Relaxed point defects in PmCd2F7 (P-1)

Each is one defect in a periodic cell, named by the atoms that it adds and removes. Nearby atoms may have rearranged, and its site needn't be the most stable one. Unless it was free, the lattice is the bulk crystal's, which may come from another functional.

One interstitial H atom (Cd36F126HPm18, charge +1), loosely relaxed in r2SCAN+rVV10:
181
Lattice="0 -11.7668 -0.0005 -10.1906 -5.8834 -0.0004 -4.528 0.0009 -19.091" pbc="T T T"
F -12.068 -14.174 -18.592
F -8.877 -11.209 -18.583
F -13.012 -9.928 -18.601
F -6.255 -9.909 -18.577
F -12.291 -5.339 -18.593
F -5.467 -5.325 -18.608
F -9.611 -4.016 -18.591
F -5.269 -2.397 -18.613
F -8.728 -8.232 -18.526
F -7.919 -5.875 -17.778
F -11.334 -11.779 -17.726
F -4.534 -11.758 -17.699
F -7.933 -13.731 -17.377
F -11.311 -7.845 -17.418
F -4.535 -7.843 -17.412
Pm -13.509 -15.68 -17.275
Pm -10.228 -13.801 -17.284
Pm -13.64 -11.707 -17.294
Pm -6.855 -11.683 -17.264
Pm -10.138 -9.809 -17.287
Pm -13.618 -7.921 -17.32
Pm -6.836 -7.897 -17.273
Pm -10.236 -5.812 -17.347
Pm -6.712 -3.913 -17.318
F -11.311 -15.704 -16.515
F -7.966 -9.752 -16.478
F -4.529 -3.922 -16.537
F -12.47 -13.536 -16.214
F -9.26 -11.878 -16.215
F -12.268 -9.899 -16.217
F -5.472 -9.873 -16.209
F -12.605 -6.043 -16.205
F -5.859 -5.993 -16.22
F -8.834 -4.095 -16.189
F -5.674 -1.736 -16.223
F -9.099 -7.447 -16.09
F -13.518 -15.722 -14.759
F -10.118 -13.836 -14.788
F -13.653 -11.754 -14.818
F -6.882 -11.708 -14.833
F -10.137 -9.757 -14.791
F -13.631 -7.981 -14.817
F -6.771 -7.909 -14.775
F -6.652 -3.862 -14.817
F -10.41 -5.615 -14.602
Cd -12.467 -13.719 -14.024
Cd -9.058 -11.728 -14.002
Cd -12.456 -9.854 -14.003
Cd -5.69 -9.801 -13.996
Cd -9 -7.917 -13.956
Cd -12.738 -6.075 -14.006
Cd -5.638 -5.903 -14.003
H -10.842 -4.771 -14.032
Cd -8.754 -3.765 -14.004
Cd -5.643 -1.98 -13.998
F -7.939 -5.862 -13.371
F -11.269 -15.717 -13.33
F -7.838 -13.627 -13.257
F -11.318 -11.798 -13.348
F -4.662 -11.791 -13.299
F -4.505 -7.859 -13.296
F -11.332 -7.829 -13.334
F -7.918 -9.817 -13.219
F -4.513 -3.948 -13.244
F -12.412 -13.779 -11.778
F -12.414 -9.822 -11.752
F -12.495 -5.853 -11.805
F -9.046 -3.901 -11.793
F -9.085 -11.777 -11.736
F -5.637 -9.815 -11.73
F -9.062 -7.814 -11.734
F -5.693 -5.906 -11.75
F -5.641 -1.969 -11.714
Cd -11.319 -15.695 -10.987
Cd -7.913 -13.712 -10.987
Cd -11.312 -11.779 -11.033
Cd -4.549 -11.764 -10.993
Cd -7.925 -9.813 -10.977
Cd -4.524 -7.859 -11.023
Cd -11.317 -7.843 -11.039
Cd -7.931 -5.875 -11.04
Cd -4.522 -3.936 -11.009
F -3.386 -5.908 -10.351
F -10.182 -13.752 -10.321
F -6.803 -11.764 -10.298
F -10.179 -9.796 -10.316
F -3.378 -9.813 -10.305
F -6.799 -7.856 -10.329
F -10.215 -5.858 -10.349
F -6.807 -3.927 -10.321
F -3.366 -1.952 -10.346
F -11.316 -11.776 -8.779
F -4.523 -11.778 -8.753
F -11.314 -7.832 -8.778
F -4.527 -7.845 -8.77
F -7.937 -5.889 -8.783
F -4.514 -3.922 -8.773
F -11.315 -15.689 -8.736
F -7.927 -13.731 -8.742
F -7.921 -9.805 -8.734
Cd -10.19 -13.728 -8.052
Cd -6.791 -7.839 -8.065
Cd -3.387 -5.888 -8.054
Cd -3.382 -1.962 -8.067
Cd -6.79 -11.769 -8.015
Cd -10.19 -9.804 -8.042
Cd -3.394 -9.806 -8.029
Cd -10.187 -5.885 -8.042
Cd -6.792 -3.928 -8.04
F -5.667 -13.729 -7.35
F -5.65 -5.872 -7.36
F -2.254 -3.936 -7.36
F -9.047 -15.708 -7.346
F -9.052 -11.761 -7.342
F -2.252 -11.759 -7.344
F -5.651 -9.82 -7.345
F -9.07 -7.837 -7.348
F -2.278 -7.837 -7.346
F -10.194 -13.731 -5.819
F -10.193 -9.805 -5.772
F -3.397 -9.801 -5.764
F -6.789 -7.842 -5.827
F -10.19 -5.883 -5.753
F -3.397 -5.88 -5.765
F -6.787 -3.922 -5.771
F -3.393 -1.965 -5.829
F -6.794 -11.768 -5.74
Cd -9.069 -15.681 -5.079
Cd -5.642 -13.726 -5.081
Cd -9.065 -11.782 -5.077
Cd -2.266 -11.777 -5.077
Cd -5.669 -9.791 -5.078
Cd -9.045 -7.84 -5.085
Cd -2.252 -7.842 -5.078
Cd -5.661 -5.894 -5.087
Cd -2.273 -3.911 -5.086
F -7.984 -13.755 -4.278
F -4.479 -11.801 -4.281
F -1.126 -9.752 -4.274
F -7.921 -9.745 -4.281
F -4.583 -7.86 -4.273
F -7.88 -5.912 -4.283
F -1.091 -5.919 -4.281
F -4.518 -3.864 -4.282
F -1.189 -1.978 -4.283
F -9.016 -15.875 -2.853
F -5.851 -13.678 -2.859
F -8.923 -11.633 -2.86
F -5.608 -9.991 -2.862
F -9.247 -7.781 -2.865
F -2.455 -7.801 -2.858
F -5.532 -5.74 -2.867
F -2.215 -4.104 -2.865
F -2.137 -11.621 -2.849
F -10.197 -13.729 -2.579
F -6.79 -7.842 -2.587
F -3.4 -1.954 -2.592
Pm -8.007 -13.745 -1.824
Pm -4.475 -11.822 -1.823
Pm -7.896 -9.73 -1.834
Pm -1.116 -9.725 -1.814
Pm -4.608 -7.859 -1.822
Pm -7.88 -5.942 -1.839
Pm -1.079 -5.942 -1.831
Pm -4.508 -3.836 -1.838
Pm -1.216 -1.97 -1.833
F -10.19 -9.801 -1.625
F -3.406 -9.796 -1.577
F -6.797 -3.923 -1.602
F -6.795 -11.765 -1.416
F -10.194 -5.881 -1.406
F -3.402 -5.875 -1.438
F -9.477 -15.252 -0.469
F -5.086 -13.585 -0.481
F -9.233 -12.341 -0.483
F -2.444 -12.34 -0.47
F -6.061 -9.371 -0.487
F -8.472 -7.715 -0.495
F -1.72 -7.701 -0.478
F -5.836 -6.421 -0.499
F -2.673 -3.48 -0.493

One interstitial H atom (Cd36F126HPm18, charge -1), loosely relaxed in r2SCAN+rVV10:
181
Lattice="0 -11.7668 -0.0005 -10.1906 -5.8834 -0.0004 -4.528 0.0009 -19.091" pbc="T T T"
F -12.06 -14.174 -18.617
F -8.878 -11.207 -18.62
F -13.039 -9.935 -18.618
F -6.251 -9.934 -18.615
F -8.661 -8.299 -18.619
F -12.274 -5.318 -18.609
F -5.481 -5.32 -18.62
F -9.639 -4.051 -18.617
F -5.27 -2.398 -18.615
F -11.326 -11.774 -17.727
F -4.532 -11.77 -17.726
F -7.929 -5.892 -17.732
F -7.926 -13.733 -17.458
F -11.324 -7.851 -17.442
F -4.533 -7.85 -17.443
Pm -13.512 -15.682 -17.286
Pm -10.222 -13.815 -17.296
Pm -13.644 -11.71 -17.294
Pm -6.844 -11.708 -17.289
Pm -10.111 -9.799 -17.295
Pm -13.622 -7.924 -17.289
Pm -6.826 -7.929 -17.29
Pm -10.243 -5.824 -17.289
Pm -6.715 -3.917 -17.292
F -11.326 -15.696 -16.517
F -7.93 -9.814 -16.517
F -4.532 -3.928 -16.522
F -9.22 -11.902 -16.253
F -12.266 -9.894 -16.25
F -12.486 -13.533 -16.244
F -5.471 -9.895 -16.236
F -9.082 -7.642 -16.244
F -12.626 -6.016 -16.238
F -5.834 -6.014 -16.248
F -8.864 -4.016 -16.247
F -5.69 -1.759 -16.237
F -10.177 -13.82 -14.853
F -13.537 -15.674 -14.819
F -13.658 -11.749 -14.84
F -6.845 -11.742 -14.824
F -10.132 -9.778 -14.836
F -13.588 -7.917 -14.827
F -6.786 -7.922 -14.832
F -10.254 -5.861 -14.83
F -6.736 -3.892 -14.833
Cd -12.447 -13.76 -14.025
Cd -9.05 -11.765 -14.034
Cd -12.467 -9.828 -14.04
Cd -5.674 -9.821 -14.008
Cd -9.048 -7.868 -14.026
Cd -12.453 -5.886 -14.01
Cd -5.654 -5.883 -14.027
Cd -9.074 -3.933 -14.024
Cd -5.653 -1.983 -14.012
F -11.311 -11.823 -13.41
F -7.922 -5.894 -13.383
F -11.322 -15.694 -13.277
F -7.934 -13.737 -13.335
F -4.529 -11.785 -13.308
F -7.922 -9.809 -13.274
F -4.533 -7.86 -13.325
F -11.32 -7.85 -13.334
F -4.53 -3.933 -13.281
F -12.481 -13.738 -11.769
F -9.085 -11.777 -11.792
F -12.386 -9.909 -11.835
F -5.639 -9.835 -11.75
F -9.053 -7.834 -11.773
F -12.454 -5.881 -11.756
F -5.673 -5.91 -11.774
F -9.041 -3.949 -11.772
F -5.698 -1.971 -11.761
Cd -11.32 -11.795 -11.081
Cd -7.926 -5.888 -11.08
Cd -11.339 -15.706 -11.017
Cd -7.932 -13.732 -11.047
Cd -4.526 -11.809 -11.017
Cd -7.931 -9.82 -11.015
Cd -11.299 -7.877 -11.05
Cd -4.531 -7.865 -11.031
Cd -4.525 -3.961 -11.028
F -10.203 -13.742 -10.406
F -10.189 -9.816 -10.353
F -6.801 -7.849 -10.365
F -3.289 -2.149 -10.448
F -6.902 -11.756 -10.274
F -10.181 -5.894 -10.344
F -3.394 -5.887 -10.349
F -6.79 -3.952 -10.349
F -3.388 -9.776 -10.241
H -4.505 -12.08 -9.229
F -11.295 -15.65 -8.78
F -7.981 -13.765 -8.805
F -11.302 -11.796 -8.811
F -7.972 -9.772 -8.769
F -11.345 -7.858 -8.778
F -4.529 -7.795 -8.783
F -7.925 -5.883 -8.806
F -4.526 -3.902 -8.766
Cd -10.187 -13.724 -8.11
Cd -10.208 -9.808 -8.074
Cd -6.831 -7.787 -8.087
Cd -10.161 -5.885 -8.066
Cd -3.392 -5.869 -8.068
Cd -6.818 -3.945 -8.065
Cd -3.502 -1.794 -8.149
Cd -6.701 -11.752 -8.013
Cd -3.444 -9.847 -7.986
F -5.81 -13.833 -7.36
F -9.013 -11.759 -7.374
F -2.099 -11.72 -7.384
F -5.767 -9.623 -7.392
F -9.088 -7.815 -7.352
F -2.294 -7.842 -7.361
F -5.66 -5.858 -7.355
F -2.246 -3.981 -7.378
F -9.055 -15.728 -7.345
F -4.557 -11.683 -7.047
F -10.191 -13.719 -5.862
F -3.364 -2.028 -5.888
F -10.186 -9.808 -5.793
F -6.829 -7.8 -5.803
F -6.858 -11.747 -5.694
F -3.357 -9.733 -5.704
F -10.189 -5.885 -5.714
F -3.41 -5.887 -5.749
F -6.814 -3.946 -5.745
Cd -9.072 -15.682 -5.087
Cd -5.619 -13.688 -5.136
Cd -9.074 -11.777 -5.107
Cd -2.321 -11.8 -5.148
Cd -5.649 -9.822 -5.142
Cd -9.056 -7.834 -5.09
Cd -2.23 -7.82 -5.098
Cd -5.681 -5.891 -5.089
Cd -2.276 -3.917 -5.124
F -8.006 -13.764 -4.279
F -4.461 -11.819 -4.25
F -7.937 -9.721 -4.276
F -1.106 -9.72 -4.272
F -4.615 -7.868 -4.275
F -1.075 -5.913 -4.29
F -4.536 -3.849 -4.287
F -1.196 -2.003 -4.285
F -7.886 -5.907 -4.245
F -9.025 -15.876 -2.852
F -5.858 -13.662 -2.894
F -8.916 -11.636 -2.872
F -2.105 -11.638 -2.903
F -5.636 -10.006 -2.895
F -9.255 -7.775 -2.86
F -2.462 -7.765 -2.874
F -5.512 -5.751 -2.862
F -2.24 -4.128 -2.885
F -10.2 -13.724 -2.593
F -6.802 -7.842 -2.589
F -3.399 -1.96 -2.601
Pm -8.009 -13.745 -1.847
Pm -4.489 -11.831 -1.845
Pm -7.904 -9.732 -1.846
Pm -1.106 -9.732 -1.844
Pm -4.615 -7.856 -1.844
Pm -7.875 -5.942 -1.828
Pm -1.087 -5.945 -1.834
Pm -4.508 -3.844 -1.845
Pm -1.217 -1.974 -1.845
F -10.2 -9.804 -1.652
F -3.403 -9.808 -1.666
F -6.796 -3.92 -1.645
F -6.799 -11.769 -1.415
F -10.196 -5.884 -1.404
F -3.403 -5.882 -1.405
F -9.476 -15.251 -0.487
F -5.086 -13.602 -0.508
F -9.238 -12.343 -0.498
F -2.445 -12.327 -0.511
F -6.067 -9.378 -0.506
F -8.477 -7.715 -0.491
F -1.69 -7.717 -0.499
F -5.844 -6.465 -0.49
F -2.67 -3.486 -0.505

One interstitial H atom (Cd36F126HPm18, charge +1), loosely relaxed in HSE06:
181
Lattice="0 -11.7668 -0.0005 -10.1906 -5.8834 -0.0004 -4.528 0.0009 -19.091" pbc="T T T"
F -12.052 -14.175 -18.607
F -8.879 -11.19 -18.598
F -13.028 -9.941 -18.619
F -6.268 -9.917 -18.59
F -12.292 -5.325 -18.61
F -5.466 -5.306 -18.624
F -9.623 -4.028 -18.609
F -5.253 -2.406 -18.628
F -8.712 -8.237 -18.542
F -7.915 -5.877 -17.784
F -11.335 -11.778 -17.721
F -4.532 -11.757 -17.707
F -7.934 -13.733 -17.367
F -11.308 -7.849 -17.416
F -4.536 -7.842 -17.399
Pm -10.23 -5.815 -17.371
Pm -13.513 -15.684 -17.295
Pm -10.228 -13.797 -17.301
Pm -13.64 -11.703 -17.314
Pm -6.853 -11.681 -17.281
Pm -10.138 -9.817 -17.306
Pm -13.624 -7.923 -17.339
Pm -6.836 -7.894 -17.292
Pm -6.71 -3.916 -17.338
F -11.31 -15.708 -16.581
F -4.53 -3.92 -16.593
F -7.968 -9.747 -16.536
F -12.466 -13.531 -16.239
F -9.272 -11.882 -16.238
F -12.262 -9.904 -16.242
F -5.46 -9.891 -16.229
F -12.621 -6.049 -16.233
F -5.876 -5.993 -16.243
F -8.828 -4.111 -16.213
F -5.668 -1.715 -16.247
F -9.103 -7.424 -16.106
F -13.665 -11.749 -14.858
F -6.898 -11.692 -14.87
F -6.647 -3.849 -14.852
F -13.497 -15.718 -14.791
F -10.125 -13.848 -14.821
F -10.127 -9.749 -14.83
F -13.637 -7.985 -14.846
F -6.775 -7.923 -14.812
F -10.429 -5.601 -14.628
Cd -12.472 -13.714 -14.048
Cd -9.06 -11.724 -14.026
Cd -12.46 -9.854 -14.026
Cd -5.693 -9.798 -14.019
Cd -9.002 -7.917 -13.978
Cd -12.742 -6.083 -14.03
Cd -5.638 -5.902 -14.026
H -10.843 -4.769 -14.026
Cd -8.747 -3.765 -14.028
Cd -5.643 -1.977 -14.023
F -11.323 -11.792 -13.367
F -7.934 -5.859 -13.388
F -11.262 -15.719 -13.329
F -7.838 -13.629 -13.278
F -4.662 -11.79 -13.323
F -4.508 -7.855 -13.313
F -11.339 -7.836 -13.348
F -7.922 -9.814 -13.217
F -4.51 -3.951 -13.25
F -12.413 -13.78 -11.803
F -9.089 -11.782 -11.757
F -12.411 -9.827 -11.769
F -5.627 -9.819 -11.751
F -9.073 -7.8 -11.758
F -12.499 -5.858 -11.828
F -5.692 -5.907 -11.77
F -9.034 -3.901 -11.812
F -5.64 -1.963 -11.736
Cd -11.318 -15.694 -10.986
Cd -7.909 -13.712 -10.994
Cd -11.311 -11.779 -11.042
Cd -4.546 -11.765 -10.999
Cd -7.924 -9.813 -10.979
Cd -4.525 -7.861 -11.032
Cd -11.319 -7.844 -11.047
Cd -7.927 -5.873 -11.048
Cd -4.521 -3.937 -11.015
F -10.179 -13.756 -10.322
F -6.804 -11.761 -10.296
F -10.169 -9.793 -10.313
F -3.373 -9.813 -10.299
F -6.802 -7.858 -10.333
F -10.216 -5.852 -10.339
F -3.388 -5.913 -10.343
F -6.8 -3.925 -10.314
F -3.368 -1.955 -10.343
F -11.31 -11.777 -8.785
F -4.524 -11.78 -8.755
F -4.536 -7.85 -8.773
F -11.318 -7.837 -8.781
F -7.932 -5.893 -8.786
F -4.511 -3.922 -8.775
F -11.314 -15.681 -8.733
F -7.929 -13.727 -8.745
F -7.917 -9.803 -8.731
Cd -6.792 -7.839 -8.061
Cd -3.384 -1.963 -8.061
Cd -10.188 -13.726 -8.046
Cd -6.79 -11.77 -8.007
Cd -10.191 -9.803 -8.032
Cd -3.394 -9.806 -8.017
Cd -10.188 -5.886 -8.03
Cd -3.389 -5.89 -8.041
Cd -6.792 -3.928 -8.03
F -9.046 -15.713 -7.322
F -5.671 -13.73 -7.327
F -9.05 -11.755 -7.318
F -2.25 -11.758 -7.322
F -5.644 -9.828 -7.32
F -9.079 -7.832 -7.324
F -2.283 -7.832 -7.325
F -5.646 -5.869 -7.338
F -2.252 -3.943 -7.336
F -10.194 -13.731 -5.812
F -10.196 -9.802 -5.755
F -6.787 -7.842 -5.824
F -6.786 -3.926 -5.757
F -3.393 -1.968 -5.823
F -6.793 -11.77 -5.725
F -3.392 -9.799 -5.747
F -10.192 -5.881 -5.733
F -3.397 -5.881 -5.741
Cd -9.068 -15.68 -5.054
Cd -5.644 -13.726 -5.057
Cd -9.065 -11.781 -5.054
Cd -2.268 -11.777 -5.052
Cd -5.668 -9.792 -5.056
Cd -9.046 -7.84 -5.062
Cd -2.249 -7.842 -5.053
Cd -5.663 -5.897 -5.065
Cd -2.273 -3.909 -5.064
F -7.992 -13.759 -4.241
F -4.471 -11.81 -4.244
F -7.92 -9.736 -4.248
F -1.122 -9.74 -4.234
F -4.591 -7.871 -4.235
F -7.872 -5.925 -4.25
F -1.076 -5.927 -4.244
F -4.521 -3.848 -4.246
F -1.203 -1.974 -4.242
F -9.017 -15.885 -2.829
F -5.856 -13.669 -2.832
F -8.909 -11.634 -2.836
F -2.129 -11.616 -2.822
F -5.615 -10.005 -2.839
F -9.252 -7.773 -2.842
F -2.457 -7.794 -2.832
F -5.521 -5.74 -2.849
F -2.219 -4.113 -2.846
F -10.195 -13.731 -2.517
F -6.789 -7.845 -2.53
F -3.4 -1.952 -2.529
Pm -8.007 -13.744 -1.808
Pm -4.478 -11.825 -1.802
Pm -7.896 -9.733 -1.82
Pm -1.112 -9.726 -1.794
Pm -4.608 -7.854 -1.81
Pm -7.883 -5.944 -1.827
Pm -1.083 -5.943 -1.815
Pm -4.504 -3.839 -1.826
Pm -1.216 -1.967 -1.816
F -10.19 -9.801 -1.646
F -3.408 -9.793 -1.598
F -6.794 -3.926 -1.624
F -6.797 -11.766 -1.414
F -10.194 -5.882 -1.408
F -3.403 -5.877 -1.442
F -9.492 -15.249 -0.452
F -5.075 -13.572 -0.462
F -9.231 -12.359 -0.47
F -2.437 -12.354 -0.454
F -6.076 -9.37 -0.477
F -8.462 -7.705 -0.482
F -1.704 -7.687 -0.461
F -5.832 -6.437 -0.489
F -2.686 -3.483 -0.483

One interstitial H atom (Cd36F126HPm18, charge -1), loosely relaxed in HSE06:
181
Lattice="0 -11.7668 -0.0005 -10.1906 -5.8834 -0.0004 -4.528 0.0009 -19.091" pbc="T T T"
F -12.046 -14.173 -18.631
F -8.885 -11.192 -18.633
F -13.052 -9.952 -18.636
F -6.261 -9.941 -18.627
F -8.648 -8.303 -18.632
F -12.277 -5.304 -18.622
F -5.48 -5.301 -18.634
F -9.649 -4.062 -18.633
F -5.254 -2.405 -18.63
F -11.326 -11.775 -17.718
F -4.532 -11.771 -17.723
F -7.926 -5.892 -17.736
F -7.927 -13.734 -17.444
F -11.322 -7.852 -17.433
F -4.536 -7.851 -17.428
Pm -13.512 -15.685 -17.303
Pm -10.224 -13.812 -17.314
Pm -13.64 -11.71 -17.314
Pm -6.843 -11.706 -17.31
Pm -10.111 -9.803 -17.315
Pm -13.623 -7.924 -17.308
Pm -6.831 -7.928 -17.309
Pm -10.237 -5.824 -17.308
Pm -6.716 -3.918 -17.313
F -11.325 -15.699 -16.581
F -7.93 -9.813 -16.576
F -4.533 -3.928 -16.581
F -12.486 -13.527 -16.268
F -9.229 -11.904 -16.273
F -12.263 -9.898 -16.277
F -5.464 -9.907 -16.259
F -9.074 -7.629 -16.268
F -12.637 -6.02 -16.26
F -5.85 -6.014 -16.273
F -8.857 -4.031 -16.273
F -5.686 -1.746 -16.261
F -13.522 -15.674 -14.856
F -10.178 -13.836 -14.897
F -13.672 -11.742 -14.88
F -6.857 -11.731 -14.859
F -10.124 -9.768 -14.877
F -13.592 -7.93 -14.863
F -6.788 -7.936 -14.868
F -10.263 -5.854 -14.866
F -6.727 -3.886 -14.87
Cd -12.447 -13.761 -14.051
Cd -9.052 -11.763 -14.057
Cd -12.47 -9.829 -14.067
Cd -5.655 -5.883 -14.052
Cd -5.675 -9.822 -14.031
Cd -9.05 -7.868 -14.05
Cd -12.45 -5.887 -14.035
Cd -9.074 -3.932 -14.05
Cd -5.654 -1.984 -14.037
F -11.31 -11.825 -13.434
F -7.923 -5.895 -13.397
F -11.32 -15.691 -13.281
F -7.937 -13.734 -13.349
F -4.528 -11.787 -13.335
F -7.924 -9.809 -13.275
F -11.324 -7.852 -13.346
F -4.533 -7.864 -13.341
F -4.532 -3.934 -13.285
F -12.376 -9.922 -11.865
F -12.481 -13.73 -11.793
F -9.087 -11.781 -11.813
F -5.63 -9.844 -11.77
F -9.062 -7.827 -11.796
F -12.459 -5.882 -11.778
F -5.675 -5.916 -11.799
F -9.034 -3.951 -11.796
F -5.697 -1.959 -11.784
Cd -7.929 -13.732 -11.054
Cd -11.319 -11.795 -11.088
Cd -11.3 -7.879 -11.056
Cd -7.927 -5.888 -11.085
Cd -11.337 -15.705 -11.02
Cd -4.521 -11.809 -11.03
Cd -7.931 -9.821 -11.016
Cd -4.528 -7.865 -11.038
Cd -4.526 -3.964 -11.03
F -10.201 -13.745 -10.404
F -6.803 -7.85 -10.367
F -3.283 -2.167 -10.446
F -6.903 -11.754 -10.259
F -10.184 -9.81 -10.349
F -10.183 -5.891 -10.339
F -3.402 -5.881 -10.342
F -6.784 -3.953 -10.346
F -3.381 -9.765 -10.231
H -4.478 -12.074 -9.232
F -11.283 -15.644 -8.782
F -7.988 -13.77 -8.812
F -11.294 -11.798 -8.82
F -7.974 -9.765 -8.769
F -11.349 -7.858 -8.78
F -4.537 -7.792 -8.789
F -7.924 -5.887 -8.809
F -4.526 -3.895 -8.761
Cd -10.186 -13.722 -8.101
Cd -10.208 -9.806 -8.062
Cd -6.831 -7.787 -8.079
Cd -10.161 -5.884 -8.053
Cd -3.396 -5.87 -8.055
Cd -6.818 -3.947 -8.053
Cd -3.507 -1.786 -8.149
Cd -6.707 -11.749 -7.999
Cd -3.445 -9.846 -7.978
F -9.01 -11.755 -7.351
F -2.089 -11.708 -7.359
F -5.772 -9.62 -7.372
F -2.236 -4.004 -7.353
F -9.049 -15.736 -7.317
F -5.826 -13.829 -7.344
F -9.095 -7.81 -7.329
F -2.299 -7.837 -7.343
F -5.66 -5.854 -7.333
F -4.561 -11.681 -7.058
F -10.194 -13.718 -5.857
F -3.365 -2.032 -5.894
F -10.186 -9.806 -5.773
F -6.829 -7.793 -5.794
F -6.861 -11.748 -5.672
F -3.359 -9.73 -5.696
F -10.18 -5.886 -5.69
F -3.411 -5.888 -5.727
F -6.809 -3.949 -5.728
Cd -9.069 -15.684 -5.059
Cd -5.615 -13.689 -5.117
Cd -9.077 -11.778 -5.084
Cd -2.316 -11.799 -5.124
Cd -5.65 -9.82 -5.118
Cd -9.053 -7.833 -5.063
Cd -2.232 -7.822 -5.076
Cd -5.681 -5.892 -5.064
Cd -2.277 -3.915 -5.103
F -1.065 -5.923 -4.255
F -1.211 -2.003 -4.25
F -8.022 -13.773 -4.24
F -4.447 -11.827 -4.219
F -7.939 -9.708 -4.238
F -1.097 -9.705 -4.234
F -4.625 -7.876 -4.235
F -7.873 -5.916 -4.198
F -4.537 -3.832 -4.249
F -5.866 -13.649 -2.873
F -2.088 -11.635 -2.881
F -5.645 -10.022 -2.875
F -2.467 -7.762 -2.851
F -2.242 -4.135 -2.867
F -9.028 -15.887 -2.819
F -8.904 -11.635 -2.849
F -9.263 -7.766 -2.834
F -5.501 -5.748 -2.838
F -10.201 -13.725 -2.531
F -6.801 -7.843 -2.526
F -3.401 -1.957 -2.539
Pm -8.011 -13.743 -1.833
Pm -4.492 -11.829 -1.829
Pm -7.902 -9.732 -1.833
Pm -1.107 -9.737 -1.829
Pm -4.615 -7.858 -1.831
Pm -7.881 -5.948 -1.81
Pm -1.091 -5.945 -1.822
Pm -4.502 -3.844 -1.834
Pm -1.219 -1.967 -1.832
F -10.202 -9.805 -1.668
F -3.405 -9.808 -1.675
F -6.793 -3.921 -1.656
F -6.802 -11.77 -1.41
F -10.196 -5.884 -1.399
F -3.403 -5.883 -1.411
F -9.493 -15.247 -0.469
F -5.076 -13.59 -0.494
F -9.239 -12.361 -0.484
F -2.441 -12.343 -0.494
F -6.084 -9.376 -0.492
F -8.469 -7.706 -0.473
F -1.679 -7.699 -0.481
F -5.836 -6.478 -0.476
F -2.684 -3.488 -0.492
